Relaxed structures from a DFT study of interstitial H in amorphous In-Ga-Zn oxide (In:Ga:Zn = 2:2:1)

They can include metastable forms and reference structures, such as a clean host or a free molecule. Learned potentials proposed many of the starting structures, and made any amorphous part.

A periodic cell (Ga28HIn28O98Zn14, charge -1), relaxed in r2SCAN:
169
Lattice="12.8371 0 0 0 12.8371 0 0 0 12.8371" pbc="T T T"
O 6.726 9.448 0.034
O 6.251 1.597 0.149
Ga 7.828 0.661 0.278
O 0.373 0.122 0.352
O 4.664 11.457 0.352
O 9.308 1.656 0.597
O 2.614 5.114 0.555
In 5.73 3.603 0.682
Ga 11.102 8.743 0.672
Ga 11.522 12.108 0.717
O 6.69 6.64 0.778
Ga 1.244 9.955 0.8
Ga 2.571 3.319 1.056
In 0.986 6.412 1.069
O 9.307 8.827 1.09
O 9.34 4.944 1.174
In 8.029 10.576 1.213
O 1.922 8.337 1.261
O 12.233 10.228 1.251
O 12.568 4.617 1.438
O 3.34 0.647 1.561
O 11.893 7.335 1.564
In 5.421 8.137 1.611
O 2.028 11.263 1.838
O 7.347 12.471 1.81
Ga 1.448 0.386 1.858
Ga 7.789 5.683 1.886
Zn 10.942 5.686 1.894
Ga 3.866 11.29 2.055
In 9.306 2.977 2.184
O 7.123 3.935 2.17
O 1.525 2.425 2.278
O 4.221 3.505 2.363
O 11.257 2.446 2.666
O 6.956 9.275 2.723
Ga 12.833 3.335 2.829
O 4.234 6.75 2.78
O 4.252 9.56 2.766
In 10.96 0.316 3.047
O 9.182 10.767 3.13
In 4.35 1.42 3.189
O 1.256 6.472 3.209
Zn 12.389 10.479 3.194
O 0.377 0.216 3.315
In 2.645 8.146 3.256
In 8.959 8.55 3.268
O 8.103 6.654 3.383
Ga 4.193 5.057 3.479
Ga 7.435 0.233 3.565
O 9.04 1.153 3.626
O 4.664 12.047 3.601
O 6.326 1.74 3.708
O 10.991 8.987 3.696
O 10.812 5.969 3.835
H 8.516 11.062 3.796
O 0.877 9.3 3.941
In 12.338 7.454 3.991
Ga 6.878 3.502 4.137
O 8.757 3.819 4.117
In 5.832 10.196 4.261
O 5.807 4.968 4.372
O 11.505 11.581 4.537
O 0.183 3.871 4.592
O 3.019 4.593 4.804
Zn 6.72 6.611 4.767
O 7.315 11.664 4.785
O 3.446 1.27 5
Zn 1.335 5.487 4.973
Ga 9.753 5.171 5.053
O 5.886 8.216 5.246
Zn 9.299 2.24 5.339
Ga 10.567 10.077 5.258
In 0.353 0.037 5.375
O 11.274 1.311 5.432
O 2.83 8.396 5.352
O 9.053 8.857 5.477
Ga 1.351 9.6 5.722
O 0.441 6.929 5.802
O 1.861 11.483 5.787
In 3.888 12.299 5.922
In 2.652 2.912 5.952
Ga 12.205 2.94 6.013
O 6.943 3.104 6.016
O 10.422 3.797 6.136
O 8.215 5.944 6.086
Ga 4.399 8.519 6.221
O 4.692 10.402 6.216
O 0.931 1.843 6.315
O 12.046 9.445 6.285
O 8.711 0.943 6.732
Ga 9.123 7.526 6.718
O 9.816 11.285 6.664
Ga 10.557 0.213 6.787
O 10.686 6.544 6.841
O 5.84 0.062 6.868
Ga 6.045 1.838 7.015
In 7.71 11.81 6.991
O 4.3 2.401 7.437
O 12.359 12.262 7.392
In 7.391 4.528 7.546
In 12.438 7.674 7.527
O 1.524 9.593 7.59
O 12.516 3.813 7.69
O 2.49 4.261 7.658
Zn 11.321 10.505 7.865
O 4.236 8.191 8.028
O 6.774 10.165 7.987
Zn 1.433 11.553 7.976
In 10.784 4.822 8.141
O 5.559 5.342 8.147
O 3.379 12.214 8.143
O 10.806 1.308 8.301
Ga 4.209 4.115 8.316
O 8.765 7.864 8.456
O 6.822 2.558 8.566
In 4.731 10.493 8.555
Ga 1.139 3.51 8.722
O 9.012 4.024 8.72
Ga 2.486 8.487 8.708
In 8.828 1.714 8.818
O 1.265 7.17 8.81
O 11.69 8.995 9.052
Ga 7.559 9.068 9.207
O 8.246 12.354 9.211
Ga 11.908 0.174 9.294
In 3.599 1.189 9.307
O 1.599 1.862 9.378
Zn 5.105 6.835 9.436
O 11.606 6.25 9.491
O 10.802 11.493 9.542
O 0.619 11.917 9.819
O 3.171 9.718 9.887
O 4.22 3.369 9.999
In 10.243 7.81 10.145
O 1.072 4.557 10.24
Ga 0.476 6.303 10.233
O 6.426 7.99 10.196
Zn 6.747 12.37 10.397
O 5.37 0.905 10.485
O 8.771 9.586 10.534
O 5.534 10.886 10.458
O 3.659 6.312 10.572
In 6.437 2.725 10.656
Ga 9.31 11.406 10.708
O 8.404 1.838 10.843
In 12.194 10.294 10.81
Zn 2.326 11.205 10.775
O 11.785 1.182 10.865
O 2.844 0.18 11.189
In 2.922 4.485 11.336
In 0.952 1.135 11.385
O 9.048 6.591 11.352
Zn 10.194 2.018 11.656
O 10.729 3.87 11.698
O 11.4 8.576 11.732
O 1.087 6.921 11.819
Zn 2.894 7.656 11.82
O 1.183 10.11 11.843
O 6.967 4.262 11.919
Zn 9.019 4.745 11.922
In 7.547 7.764 11.997
Ga 5.175 10.066 12.031
O 8.005 11.979 12.048
O 10.725 11.361 12.085
O 1.301 2.945 12.379
Zn 12.421 3.784 12.439
In 4.416 0.644 12.498
O 3.943 2.884 12.621
O 4.306 8.577 12.635

A periodic cell (Ga28HIn28O98Zn14, charge -1), relaxed in HSE06:
169
Lattice="12.8371 0 0 0 12.8371 0 0 0 12.8371" pbc="T T T"
Ga 7.845 0.635 0.31
O 6.24 1.521 0.257
O 0.376 0.151 0.36
O 4.712 11.446 0.366
O 2.594 5.13 0.534
O 9.294 1.669 0.594
In 5.755 3.548 0.693
Ga 11.112 8.775 0.708
Ga 11.533 12.109 0.72
O 6.62 6.582 0.788
Ga 1.246 9.967 0.784
Ga 2.594 3.344 1.044
In 0.949 6.419 1.063
In 7.971 10.526 1.05
O 9.347 4.941 1.19
O 1.902 8.339 1.244
O 9.373 9.019 1.223
O 12.256 10.245 1.257
O 12.566 4.618 1.456
O 11.871 7.324 1.525
O 3.351 0.648 1.562
In 5.422 8.133 1.614
O 2.034 11.273 1.818
O 7.531 12.38 1.839
Ga 1.456 0.407 1.858
Ga 7.784 5.663 1.88
Zn 10.943 5.693 1.939
Ga 3.861 11.283 2.042
O 1.546 2.457 2.247
In 9.324 2.965 2.192
O 7.147 3.915 2.162
O 4.249 3.503 2.358
O 6.959 9.369 2.649
O 11.268 2.447 2.667
O 4.247 9.546 2.74
Ga 0.013 3.323 2.833
O 4.23 6.74 2.757
In 11.02 0.316 3.069
In 4.398 1.402 3.166
O 1.217 6.501 3.204
In 2.642 8.113 3.208
Zn 12.367 10.417 3.217
O 0.423 0.335 3.34
O 8.078 6.71 3.315
In 8.935 8.598 3.304
Ga 4.223 5.053 3.474
Ga 7.502 0.21 3.574
O 9.087 1.142 3.639
O 6.379 1.719 3.648
O 4.657 12.035 3.573
O 11.007 8.961 3.668
O 9.23 10.737 3.698
O 10.816 5.972 3.87
O 0.915 9.309 3.974
Ga 6.891 3.487 4.127
O 8.767 3.81 4.12
In 12.325 7.467 4.067
In 5.816 10.223 4.219
H 8.439 11.041 4.195
O 5.848 4.983 4.335
O 11.609 11.598 4.55
O 0.2 3.865 4.592
O 3.035 4.594 4.787
Zn 6.782 6.617 4.771
O 7.192 11.727 4.844
O 3.581 1.316 5.012
Zn 1.34 5.489 4.952
Ga 9.778 5.144 5.076
O 5.93 8.249 5.188
Ga 10.423 10.152 5.183
Zn 9.341 2.235 5.339
O 2.939 8.396 5.282
In 0.361 0.03 5.379
O 11.288 1.315 5.459
O 8.983 8.771 5.48
Ga 1.604 9.67 5.63
O 0.469 6.935 5.817
O 1.944 11.539 5.757
In 2.675 2.911 5.928
Ga 12.231 2.935 6.019
O 6.888 3.112 6.005
In 3.941 12.347 5.955
O 10.453 3.786 6.14
O 8.246 5.917 6.085
Ga 4.479 8.523 6.201
O 4.671 10.413 6.224
O 0.97 1.839 6.286
O 11.715 9.382 6.328
Ga 9.176 7.504 6.732
O 9.748 11.353 6.651
Ga 10.553 0.224 6.801
O 8.692 0.994 6.755
O 10.72 6.509 6.881
O 5.835 0.071 6.96
Ga 6.042 1.85 7.033
In 7.695 11.848 7.038
O 12.358 12.258 7.381
O 4.292 2.373 7.463
In 7.401 4.52 7.52
In 12.421 7.754 7.484
O 1.437 9.574 7.467
O 2.504 4.242 7.633
O 12.515 3.775 7.71
Zn 11.227 10.48 7.859
O 4.182 8.152 7.969
O 6.751 10.181 8.002
Zn 1.407 11.549 7.957
O 5.557 5.311 8.102
O 3.366 12.233 8.144
In 10.813 4.821 8.17
O 10.794 1.288 8.322
Ga 4.213 4.087 8.306
O 8.771 7.834 8.463
In 4.719 10.525 8.543
O 6.822 2.587 8.567
Ga 2.436 8.507 8.612
Ga 1.161 3.511 8.714
O 9.024 4.021 8.679
In 8.832 1.741 8.814
O 1.214 7.209 8.8
O 11.693 8.981 9.102
Ga 7.571 9.058 9.174
O 8.228 12.37 9.228
Ga 11.908 0.156 9.293
In 3.6 1.188 9.322
Zn 5.022 6.814 9.325
O 1.621 1.874 9.394
O 10.796 11.488 9.526
O 11.555 6.211 9.588
O 3.113 9.763 9.753
O 0.609 11.9 9.798
O 4.225 3.374 9.997
O 6.37 7.963 10.078
O 1.11 4.589 10.202
Ga 0.454 6.313 10.221
In 10.219 7.814 10.182
Zn 6.723 12.366 10.407
O 5.371 0.931 10.517
O 8.77 9.612 10.47
O 5.468 10.904 10.466
In 6.441 2.742 10.634
O 3.688 6.286 10.592
Zn 2.299 11.211 10.744
Ga 9.303 11.408 10.679
O 8.398 1.851 10.829
In 12.174 10.287 10.807
O 11.804 1.173 10.855
O 2.842 0.18 11.198
In 2.92 4.473 11.326
In 0.957 1.149 11.388
O 8.98 6.596 11.363
Zn 10.197 2.001 11.647
O 10.747 3.842 11.716
O 1.066 6.915 11.814
Zn 2.894 7.589 11.842
O 11.337 8.617 11.763
O 1.168 10.125 11.831
O 6.951 4.242 11.929
Zn 9.079 4.757 11.944
In 7.286 7.528 11.875
Ga 5.166 10.051 12.029
O 7.987 11.963 12.048
O 10.73 11.41 12.065
O 1.32 2.961 12.352
In 4.41 0.639 12.504
Zn 12.433 3.787 12.474
O 3.964 2.887 12.623
O 4.299 8.561 12.629
O 6.729 9.329 12.76
